Relaxed structures from a DFT study of the aqueous cleavage of the Ga-O bond of Ga(OH)2(H2O)-OZn(OH)(H2O)2 (a cluster model of an oxide of In, Ga, Zn or Sn, such as IGZO or ITO) by HF with H3O⁺; 3 further explicit waters, its parts already together

They can include metastable forms and fragments. Learned potentials proposed many of the starting structures.

The reactants' complex (1 F, 1 Ga, 19 H, 11 O and 1 Zn atoms, charge +1, singlet), relaxed in B3LYP-D4 in a continuum of water:
33
pbc="F F F"
O 1.096 1.657 -0.489
Zn -0.058 1.137 1.12
O -0.291 -1.507 -1.784
O -0.177 2.382 2.767
O -1.121 -0.568 0.976
Ga -1.826 -1.146 -0.659
O -2.531 0.401 -1.41
O -2.77 -2.704 -0.654
O 1.6 0.211 2.092
F 1.67 -2.353 -0.613
O -1.722 2.219 0.348
O 0.737 -2.375 1.828
O 3.045 -0.185 -0.209
O -0.268 1.077 -2.753
H 1.892 1.069 -0.543
H -0.044 -0.696 -2.287
H 0.564 -1.87 -1.293
H -0.602 3.245 2.628
H 0.658 2.562 3.23
H -3.436 0.308 -1.744
H -3.46 -2.709 0.026
H 1.366 -0.731 2.263
H 2.328 0.139 1.431
H 3.961 -0.236 -0.517
H -1.478 3.057 -0.073
H 0.619 1.543 -1.351
H -2.147 1.664 -0.364
H 1.129 -2.508 0.923
H 0.711 -3.24 2.262
H 2.611 -1.059 -0.419
H -0.611 -1.303 1.391
H -0.226 1.489 -3.629
H -1.219 1.032 -2.493

The products' complex (1 F, 1 Ga, 19 H, 11 O and 1 Zn atoms, charge +1, singlet), relaxed in B3LYP-D4 in a continuum of water:
33
pbc="F F F"
O 0.096 2.414 1.69
Zn -0.326 0.369 1.288
O 0.634 -2.182 -0.961
O -1.033 -1.607 1.051
O 1.481 -0.058 0.433
Ga -0.072 -1.534 -2.556
O -1.705 -0.773 -2.107
O 1.136 -0.354 -3.327
O -1.617 0.988 -0.168
F -0.347 -2.938 -3.703
O -0.342 0.115 3.33
O -0.871 -2.517 3.679
O 1.895 1.576 -1.682
O -0.108 3.191 -0.878
H 0.115 2.909 0.832
H 1.349 -0.903 -0.077
H 1.158 -2.99 -1.068
H -0.479 -2.037 0.349
H -0.951 -2.141 1.87
H -2.151 -0.392 -2.879
H 0.828 -0.027 -4.186
H -1.674 0.318 -0.921
H -1.28 1.82 -0.571
H 2.781 1.883 -1.923
H -0.877 0.739 3.845
H 0.955 2.568 2.115
H -0.583 -0.798 3.628
H -1.675 -2.836 4.12
H -0.151 -3.065 4.029
H 1.636 0.888 -2.366
H 1.723 0.61 -0.261
H 0.659 2.723 -1.295
H -0.206 4.042 -1.33

An intermediate (1 F, 1 Ga, 19 H, 11 O and 1 Zn atoms, charge +1, singlet), relaxed in B3LYP-D4 in a continuum of water:
33
pbc="F F F"
O 0.94 2.402 -1.348
Zn -0.278 1.388 0.088
O -2.049 1.444 -1.099
O 1.37 1.415 1.5
O 0.335 -0.392 -0.813
Ga 1.267 -1.725 0.089
O 0.96 -1.283 1.863
O 0.739 -3.38 -0.517
O -1.326 0.219 1.56
F 3.051 -1.429 -0.305
O -0.9 3.263 0.912
O -1.859 -3.165 -1.282
O -3.014 -0.943 -0.258
O 3.299 1.277 -0.495
H 1.865 2.085 -1.204
H -1.867 1.505 -2.05
H -2.505 0.574 -0.963
H 1.396 0.509 1.887
H 2.193 1.478 0.967
H 1.242 -1.951 2.505
H 0.948 -4.094 0.104
H -0.666 -0.445 1.87
H -2.008 -0.298 1.069
H -2.614 -1.776 -0.628
H -1.864 3.362 0.974
H 0.971 3.365 -1.233
H -0.567 3.412 1.812
H -2.326 -3.984 -1.059
H -0.924 -3.304 -0.976
H -3.958 -1.126 -0.135
H 0.599 -0.28 -1.738
H 3.336 0.293 -0.509
H 4.213 1.586 -0.587
